Relaxed crystal structures

Ta2B (I4/m), no spin, relaxed in r2SCAN:
{"group": "I4/m", "cell": {"a": 5.785, "c": 4.868}, "sites": [["Ta", "8h", 0.1738, 0.6595, 0], ["B", "4e", 0, 0, 0.2058]]}

Ta2MoB2 (P4/mbm), relaxed in r2SCAN:
{"group": "P4/mbm", "cell": {"a": 6.089, "c": 3.268}, "sites": [["Ta", "4g", 0.1784, 0.6784, 0], ["Mo", "2b", 0, 0, 0.5], ["B", "4h", 0.3907, 0.8907, 0.5]]}
